Relaxed point defects in Au2AgSc2InO6 (C2/m)

Each is one defect in a periodic cell, named by the atoms that it adds and removes. Nearby atoms may have rearranged, and its site needn't be the most stable one. Unless it was free, the lattice is the bulk crystal's, which may come from another functional.

One Ag vacancy (Ag9Au20In10O60Sc20, charge -1), relaxed in r2SCAN:
119
Lattice="6.2491 -8.1259 0.0004 6.2491 8.1259 0.0004 -2.5634 0 16.684" pbc="T T T"
Au 6.241 -4.875 0.002
Au 6.244 -1.632 0.036
Au 6.245 1.631 0.036
Au 6.241 4.874 0.003
Au 6.246 8.125 0.013
O 8.264 -4.872 0.281
O 8.26 -1.625 0.299
O 2.02 0.001 0.272
O 8.261 1.625 0.3
O 8.264 4.872 0.282
Sc 9.141 -3.246 1.367
Sc 2.882 -1.622 1.362
Sc 9.142 0.001 1.375
Sc 2.882 1.623 1.363
Sc 9.142 3.247 1.367
O 3.744 -3.249 2.404
O 9.995 -1.626 2.415
O 3.74 0.001 2.405
O 9.995 1.627 2.415
O 3.744 3.25 2.404
Ag 5.819 -6.499 2.767
Ag 5.819 -3.249 2.763
Ag 5.818 0.001 2.756
Ag 5.819 3.249 2.762
Ag 5.819 6.499 2.766
O 7.902 -3.252 3.077
O 1.65 -1.628 3.073
O 7.901 0.001 3.081
O 1.65 1.629 3.074
O 7.902 3.253 3.077
Sc 2.521 -3.251 4.071
Sc 8.76 -1.626 4.076
Sc 2.508 0.001 4.07
Sc 8.759 1.628 4.076
Sc 2.521 3.252 4.071
O 3.393 -4.875 5.182
O 3.392 -1.622 5.175
O 9.639 0.001 5.182
O 3.392 1.623 5.175
O 3.392 4.877 5.182
Au 5.403 -4.877 5.482
Au 5.401 -1.625 5.48
Au 11.649 -0.001 5.481
Au 5.401 1.623 5.48
Au 5.403 4.875 5.482
O 7.422 -4.875 5.78
O 7.419 -1.624 5.785
O 1.169 0 5.78
O 7.419 1.626 5.785
O 7.422 4.875 5.78
In 8.305 -3.251 6.907
In 2.062 -1.625 6.902
In 8.306 0.002 6.909
In 2.061 1.626 6.902
In 8.306 3.251 6.908
O 2.95 -3.25 8.029
O 9.201 -1.624 8.03
O 2.955 0.001 8.022
O 9.202 1.626 8.03
O 2.95 3.251 8.028
Au 4.969 -6.5 8.339
Au 4.969 -3.253 8.344
Au 4.972 -0.001 8.341
Au 4.969 3.25 8.344
Au 4.968 6.499 8.34
O 0.735 -1.624 8.638
O 0.736 1.626 8.638
O 6.988 3.249 8.65
O 6.988 -3.247 8.65
O 6.99 0.001 8.651
In 1.621 -3.246 9.783
In 7.888 -1.621 9.79
In 1.629 0 9.774
In 7.888 1.623 9.789
In 1.622 3.248 9.783
O 2.523 -4.869 10.893
O 2.526 -1.625 10.876
O 8.768 0.002 10.91
O 2.525 1.627 10.876
O 2.523 4.871 10.894
Au 4.543 -4.878 11.208
Au 4.541 -1.634 11.179
Au -1.708 0 11.204
Au 4.54 1.633 11.182
Au 4.543 4.877 11.209
O 6.552 -4.893 11.508
O 6.544 -1.636 11.491
O 0.306 0.001 11.49
O 6.545 1.638 11.491
O 6.553 4.894 11.508
Sc 7.414 -3.256 12.603
Sc 1.24 -1.586 12.631
Sc 7.359 0.001 12.631
Sc 1.239 1.589 12.631
Sc 7.418 3.259 12.602
O 2.047 -3.257 13.614
O 8.282 -1.637 13.599
O 2.029 0.001 13.615
O 8.283 1.639 13.599
O 2.047 3.261 13.613
Ag 4.12 -6.493 13.91
Ag 4.121 -3.318 13.907
Ag 4.122 3.321 13.903
Ag 4.119 6.494 13.908
O 6.185 -3.259 14.275
O -0.054 -1.638 14.283
O 6.204 0 14.282
O -0.053 1.639 14.283
O 6.185 3.261 14.274
Sc 0.806 -3.252 15.299
Sc 6.996 -1.588 15.271
Sc 0.853 0.001 15.268
Sc 6.994 1.592 15.268
Sc 0.807 3.256 15.299
O 1.66 -4.888 16.402
O 1.671 -1.633 16.417
O 7.912 0.001 16.42
O 1.671 1.635 16.417
O 1.661 4.889 16.403

One Ag vacancy (Ag9Au20In10O60Sc20, charge +1), loosely relaxed in r2SCAN:
119
Lattice="6.2491 -8.1259 0.0004 6.2491 8.1259 0.0004 -2.5634 0 16.684" pbc="T T T"
Au 6.199 -1.6 0.011
Au 12.41 -0.004 0
Au 6.208 1.598 0.003
O 8.267 -4.898 0.252
O 8.221 -1.64 0.294
O 8.23 1.637 0.281
O 8.261 4.898 0.252
O 1.919 0.001 0.361
Sc 9.102 -3.251 1.382
Sc 2.896 -1.651 1.434
Sc 9.104 -0.001 1.375
Sc 2.896 1.652 1.433
Sc 9.095 3.252 1.38
O 3.726 -3.262 2.412
O 9.975 -1.626 2.388
O 3.723 0 2.419
O 9.973 1.627 2.385
O 3.728 3.261 2.413
Ag 5.794 -6.495 2.775
Ag 5.802 -3.247 2.769
Ag 5.801 -0.002 2.773
Ag 5.802 3.247 2.774
Ag 5.795 6.496 2.777
O 7.882 -3.254 3.074
O 1.631 -1.633 3.084
O 7.883 0 3.069
O 1.63 1.632 3.083
O 7.882 3.254 3.074
Sc 2.496 -3.257 4.099
Sc 8.748 -1.624 4.07
Sc 2.486 0 4.094
Sc 8.749 1.623 4.07
Sc 2.494 3.257 4.098
O 3.384 -4.882 5.171
O 3.377 -1.623 5.182
O 9.632 0 5.165
O 3.377 1.623 5.181
O 3.384 4.881 5.171
Au 5.392 -4.876 5.479
Au 5.389 -1.623 5.479
Au 11.636 -0.001 5.477
Au 5.388 1.621 5.478
Au 5.392 4.874 5.479
O 7.407 -4.875 5.795
O 7.41 -1.62 5.779
O 1.152 0 5.798
O 7.41 1.62 5.777
O 7.407 4.874 5.795
In 8.307 -3.239 6.892
In 2.044 -1.623 6.907
In 8.308 0.001 6.895
In 2.045 1.623 6.907
In 8.306 3.237 6.892
O 2.957 -3.253 8.01
O 9.204 -1.62 8.032
O 2.945 0 8.04
O 9.205 1.62 8.033
O 2.958 3.252 8.01
Au 4.974 -3.247 8.322
Au 4.962 0 8.347
Au 4.975 3.247 8.323
Au 4.97 -6.507 8.358
Au 4.969 6.507 8.358
O 6.988 -3.243 8.633
O 6.981 0 8.644
O 6.99 3.243 8.634
O 0.738 -1.621 8.683
O 0.739 1.622 8.683
In 1.66 -3.272 9.735
In 1.658 3.274 9.734
In 7.862 -1.617 9.762
In 1.663 0 9.792
In 7.863 1.616 9.762
O 2.493 -4.888 10.896
O 2.461 -1.643 10.949
O 8.776 0 10.914
O 2.465 1.645 10.947
O 2.493 4.888 10.894
Au 4.492 -4.838 11.186
Au 4.499 -1.632 11.211
Au 4.501 1.632 11.218
Au 4.492 4.836 11.183
Au -1.701 0.001 11.256
O 6.496 -4.749 11.437
O 6.494 4.744 11.436
O 6.524 -1.618 11.486
O 6.524 1.617 11.488
O 0.34 0.002 11.593
Sc 0.949 -1.82 12.449
Sc 0.96 1.821 12.451
Sc 7.441 -3.182 12.619
Sc 7.359 -0.002 12.566
Sc 7.442 3.181 12.62
O 1.987 -3.221 13.546
O 1.998 3.224 13.546
O 8.244 -1.582 13.638
O 8.253 1.578 13.634
Ag 4.111 -6.547 13.926
Ag 4.093 -3.084 13.875
Ag 4.101 3.138 13.879
Ag 4.102 6.55 13.934
O 4.629 -0.107 14.108
O -0.011 -1.543 14.229
O -0.004 1.545 14.228
O 6.182 -3.288 14.264
O 6.102 0.011 14.27
O 6.185 3.276 14.27
Sc 0.829 -3.234 15.301
Sc 6.937 -1.656 15.314
Sc 6.985 1.657 15.325
Sc 0.836 3.237 15.302
Sc 0.561 0.002 15.472
O 1.654 -4.86 16.392
O 1.613 -1.569 16.392
O 7.846 -0.008 16.361
O 1.62 1.57 16.394
O 1.647 4.873 16.385
Au 3.682 -4.874 16.658
Au 3.675 4.879 16.655
